Relaxed structures from a DFT study of NiCp2 adsorbed on bare Ru(0001)

They can include metastable forms and reference structures, such as a clean host or a free molecule. Learned potentials proposed many of the starting structures, and made any amorphous part.

A slab (C10H10NiRu64), relaxed in r2SCAN+rVV10 with the first 32 atoms held:
85
Lattice="10.788 0 0 -5.394 9.3427 0 0 0 27" pbc="T T F"
Ru 0 1.557 5
Ru 2.697 1.557 5
Ru 5.394 1.557 5
Ru 8.091 1.557 5
Ru -1.349 3.893 5
Ru 1.349 3.893 5
Ru 4.045 3.893 5
Ru 6.743 3.893 5
Ru -2.697 6.229 5
Ru 0 6.229 5
Ru 2.697 6.229 5
Ru 5.394 6.229 5
Ru -4.045 8.564 5
Ru -1.349 8.564 5
Ru 1.349 8.564 5
Ru 4.045 8.564 5
Ru 1.349 0.779 7.126
Ru 4.045 0.779 7.126
Ru 6.743 0.779 7.126
Ru 9.44 0.779 7.126
Ru 0 3.114 7.126
Ru 2.697 3.114 7.126
Ru 5.394 3.114 7.126
Ru 8.091 3.114 7.126
Ru -1.349 5.45 7.126
Ru 1.349 5.45 7.126
Ru 4.045 5.45 7.126
Ru 6.743 5.45 7.126
Ru -2.697 7.786 7.126
Ru 0 7.786 7.126
Ru 2.697 7.786 7.126
Ru 5.394 7.786 7.126
Ru 2.695 1.561 9.232
Ru 5.413 1.558 9.217
Ru -1.352 3.893 9.243
Ru 1.363 3.885 9.246
Ru 4.053 3.891 9.235
Ru 6.754 3.883 9.244
Ru -2.683 6.213 9.226
Ru 0.007 6.234 9.249
Ru 2.71 6.222 9.238
Ru 4.052 8.56 9.243
Ru 0.006 1.548 9.253
Ru 8.105 1.552 9.259
Ru 5.398 6.223 9.257
Ru -4.041 8.56 9.254
Ru -1.34 8.565 9.269
Ru 1.336 8.561 9.259
Ru 6.77 0.805 11.292
Ru 9.396 0.76 11.284
Ru 4.075 0.884 11.287
Ru -0.015 3.086 11.303
Ru 2.746 3.093 11.324
Ru 5.417 3.111 11.28
Ru 8.084 3.096 11.291
Ru -1.365 5.468 11.325
Ru 1.376 5.466 11.315
Ru 4.063 5.459 11.286
Ru 6.735 5.457 11.281
Ru -2.789 7.705 11.287
Ru 5.389 7.749 11.29
Ru 2.735 7.806 11.279
Ru 1.32 0.744 11.366
Ru 0.068 7.794 11.434
Ni -1.715 8.845 13.14
C 1.235 2.226 13.193
H 1.152 5.503 13.225
C 0.287 6.248 13.164
H 0.361 2.92 13.307
C 2.605 2.67 13.468
C -1.082 5.821 13.482
C 1.1 0.85 13.611
C 0.499 7.559 13.728
H -1.293 4.808 13.817
H 0.145 0.41 13.87
H 2.816 3.661 13.863
H 1.479 7.988 13.899
C 3.276 1.526 14.096
C -1.667 6.925 14.25
C 2.34 0.469 14.282
C -0.672 7.902 14.512
H 4.197 1.646 14.652
H -2.595 6.817 14.794
H -3.061 9.133 15.128
H -0.655 8.592 15.349

The free adsorbate (C10H10Ni, net moment 2 μB), relaxed in r2SCAN+rVV10:
21
C10H10Ni
Ni 0 0 0
C 0.028 -2.118 0.456
C 0.293 -1.937 -0.927
C 1.487 -1.177 -1.05
C 1.96 -0.888 0.259
C 1.059 -1.471 1.19
H -0.817 -2.641 0.878
H -0.316 -2.297 -1.741
H 1.944 -0.858 -1.974
H 2.839 -0.312 0.502
H 1.133 -1.415 2.264
C -0.319 1.939 -0.916
C -0.015 2.117 0.461
C -1.024 1.467 1.22
C -1.952 0.888 0.314
C -1.516 1.18 -1.007
H 0.267 2.302 -1.746
H 0.841 2.638 0.859
H -1.069 1.408 2.297
H -2.825 0.312 0.58
H -1.999 0.864 -1.918

A slab (C10H10NiRu64), relaxed in rev-vdW-DF2 with the first 32 atoms held:
85
Lattice="10.8452 0 0 -5.4226 9.3922 0 0 0 27.1431" pbc="T T F"
Ru 0 1.565 5.026
Ru 2.711 1.565 5.026
Ru 5.423 1.565 5.026
Ru 8.134 1.565 5.026
Ru -1.356 3.914 5.026
Ru 1.356 3.914 5.026
Ru 4.066 3.914 5.026
Ru 6.779 3.914 5.026
Ru -2.711 6.262 5.026
Ru 0 6.262 5.026
Ru 2.711 6.262 5.026
Ru 5.423 6.262 5.026
Ru -4.066 8.609 5.026
Ru -1.356 8.609 5.026
Ru 1.356 8.609 5.026
Ru 4.066 8.609 5.026
Ru 1.356 0.783 7.164
Ru 4.066 0.783 7.164
Ru 6.779 0.783 7.164
Ru 9.49 0.783 7.164
Ru 0 3.131 7.164
Ru 2.711 3.131 7.164
Ru 5.423 3.131 7.164
Ru 8.134 3.131 7.164
Ru -1.356 5.479 7.164
Ru 1.356 5.479 7.164
Ru 4.066 5.479 7.164
Ru 6.779 5.479 7.164
Ru -2.711 7.827 7.164
Ru 0 7.827 7.164
Ru 2.711 7.827 7.164
Ru 5.423 7.827 7.164
Ru 0.006 1.558 9.301
Ru 2.709 1.569 9.28
Ru 5.441 1.569 9.265
Ru 8.147 1.562 9.305
Ru -1.359 3.914 9.291
Ru 1.369 3.907 9.297
Ru 4.075 3.913 9.284
Ru 6.789 3.905 9.292
Ru -2.699 6.249 9.274
Ru 0.007 6.267 9.299
Ru 2.722 6.256 9.287
Ru 5.426 6.257 9.304
Ru -4.062 8.607 9.301
Ru -1.348 8.611 9.313
Ru 1.342 8.606 9.308
Ru 4.072 8.605 9.289
Ru 9.446 0.764 11.344
Ru 4.098 0.885 11.342
Ru 5.445 3.127 11.342
Ru 4.083 5.49 11.347
Ru 6.772 5.486 11.342
Ru -2.801 7.754 11.346
Ru 2.75 7.847 11.339
Ru 1.33 0.748 11.426
Ru 6.803 0.812 11.353
Ru -0.017 3.105 11.366
Ru 2.759 3.11 11.388
Ru 8.125 3.116 11.352
Ru -1.375 5.499 11.388
Ru 1.384 5.496 11.378
Ru 5.414 7.792 11.351
Ru 0.06 7.841 11.498
C 0.301 6.292 13.23
Ni -1.732 8.904 13.218
C 1.218 2.245 13.254
H 1.176 5.548 13.301
H 0.33 2.936 13.373
C 2.584 2.701 13.548
C -1.069 5.857 13.554
C 1.092 0.862 13.676
C 0.507 7.609 13.796
H 0.132 0.411 13.931
H 2.791 3.708 13.927
H -1.28 4.832 13.882
H 1.491 8.047 13.966
C 3.256 1.569 14.198
C -1.657 6.953 14.334
C 2.331 0.497 14.365
C -0.667 7.944 14.587
H 4.185 1.693 14.754
H -2.592 6.839 14.883
H -3.097 9.194 15.207
H -0.647 8.633 15.435

A slab (C10H10NiRu64), relaxed in vdW-DF2 with the first 32 atoms held:
85
Lattice="11.1785 0 0 -5.5893 9.6809 0 0 0 27.9774" pbc="T T F"
Ru 0 1.613 5.181
Ru 2.795 1.613 5.181
Ru 5.589 1.613 5.181
Ru 8.384 1.613 5.181
Ru -1.398 4.034 5.181
Ru 1.398 4.034 5.181
Ru 4.191 4.034 5.181
Ru 6.987 4.034 5.181
Ru -2.795 6.455 5.181
Ru 0 6.455 5.181
Ru 2.795 6.455 5.181
Ru 5.589 6.455 5.181
Ru -4.191 8.874 5.181
Ru -1.398 8.874 5.181
Ru 1.398 8.874 5.181
Ru 4.191 8.874 5.181
Ru 1.398 0.807 7.384
Ru 4.191 0.807 7.384
Ru 6.987 0.807 7.384
Ru 9.782 0.807 7.384
Ru 0 3.227 7.384
Ru 2.795 3.227 7.384
Ru 5.589 3.227 7.384
Ru 8.384 3.227 7.384
Ru -1.398 5.647 7.384
Ru 1.398 5.647 7.384
Ru 4.191 5.647 7.384
Ru 6.987 5.647 7.384
Ru -2.795 8.068 7.384
Ru 0 8.068 7.384
Ru 2.795 8.068 7.384
Ru 5.589 8.068 7.384
Ru 0.007 1.605 9.585
Ru 2.796 1.61 9.576
Ru 5.587 1.611 9.577
Ru 8.397 1.613 9.583
Ru -1.402 4.038 9.595
Ru 1.416 4.035 9.59
Ru 4.194 4.027 9.586
Ru 6.995 4.023 9.577
Ru -2.784 6.445 9.583
Ru 0.006 6.444 9.573
Ru 2.803 6.445 9.579
Ru 5.595 6.449 9.589
Ru -4.192 8.876 9.589
Ru -1.388 8.875 9.6
Ru 1.414 8.876 9.561
Ru 4.199 8.868 9.566
Ru 7.008 0.819 11.699
Ru 9.744 0.785 11.686
Ru 4.227 0.877 11.74
Ru -0.028 3.203 11.679
Ru 5.614 3.217 11.695
Ru 8.37 3.197 11.698
Ru 1.398 5.705 11.72
Ru 4.217 5.66 11.697
Ru 6.968 5.651 11.697
Ru -2.894 8.006 11.706
Ru 5.596 8.035 11.697
Ru 0.111 8.051 11.68
Ru 2.799 8.081 11.688
Ru 1.374 0.784 11.756
Ru 2.842 3.202 11.761
Ru -1.389 5.654 11.765
Ni -1.302 8.77 13.521
C 1.297 2.411 13.914
H 0.372 2.991 13.926
C 1.328 1.01 14.222
C 2.616 2.962 14.157
H 1.121 5.085 14.189
C -1.048 5.714 14.239
H -1.565 4.762 14.264
H 0.45 0.409 14.406
H 2.83 4.002 14.351
C 0.392 5.857 14.376
C 3.412 1.895 14.71
C 2.637 0.731 14.765
C -1.63 6.898 14.839
C 0.676 7.089 14.973
H 4.426 2.006 15.064
H -2.674 6.982 15.102
H 1.66 7.483 15.179
C -0.566 7.745 15.285
H -2.697 9.496 15.277
H -0.657 8.574 15.976
